Relaxed crystal structures

Cs2SnBr6 (Fm-3m), relaxed in r2SCAN:
{"group": "Fm-3m", "cell": {"a": 10.987}, "sites": [["Cs", "8c", 0.25, 0.25, 0.25], ["Sn", "4a", 0, 0, 0], ["Br", "24e", 0.2394, 0, 0]]}

Cs2OsI6 (I4/mmm), relaxed in r2SCAN:
{"group": "I4/mmm", "cell": {"a": 8.361, "c": 11.096}, "sites": [["Cs", "4d", 0, 0.5, 0.25], ["Os", "2a", 0, 0, 0], ["I", "4e", 0, 0, 0.2426], ["I", "8h", 0.2306, 0.2306, 0]]}

CsPb3 (Fm-3m), relaxed in r2SCAN:
{"group": "Fm-3m", "cell": {"a": 11.628}, "sites": [["Cs", "8c", 0.25, 0.25, 0.25], ["Pb", "24e", 0.1938, 0, 0]]}

Cs6PtI (Fm-3m), relaxed in r2SCAN:
{"group": "Fm-3m", "cell": {"a": 14.445}, "sites": [["Pt", "4a", 0, 0, 0], ["I", "4b", 0.5, 0.5, 0.5], ["Cs", "24e", 0.2328, 0, 0]]}

Cs6PtBi (Fm-3m), relaxed in r2SCAN:
{"group": "Fm-3m", "cell": {"a": 14.445}, "sites": [["Pt", "4a", 0, 0, 0], ["Bi", "4b", 0.5, 0.5, 0.5], ["Cs", "24e", 0.2359, 0, 0]]}

Cs3Bi (Pm-3m), relaxed in r2SCAN:
{"group": "Pm-3m", "cell": {"a": 7.734}, "sites": [["Bi", "1a", 0, 0, 0], ["Cs", "3d", 0.5, 0, 0]]}

Cs3Hg13 (Fm-3m), relaxed in r2SCAN:
{"group": "Fm-3m", "cell": {"a": 13.655}, "sites": [["Hg", "4a", 0, 0, 0], ["Hg", "48h", 0, 0.1682, 0.1682], ["Cs", "8c", 0.25, 0.25, 0.25], ["Cs", "4b", 0.5, 0.5, 0.5]]}

Cs2ReI6 (Fm-3m), relaxed in r2SCAN:
{"group": "Fm-3m", "cell": {"a": 11.635}, "sites": [["Cs", "8c", 0.25, 0.25, 0.25], ["Re", "4a", 0, 0, 0], ["I", "24e", 0.236, 0, 0]]}

Cs2HfI6 (Fm-3m), relaxed in r2SCAN:
{"group": "Fm-3m", "cell": {"a": 11.808}, "sites": [["Cs", "8c", 0.25, 0.25, 0.25], ["Hf", "4a", 0, 0, 0], ["I", "24e", 0.2417, 0, 0]]}
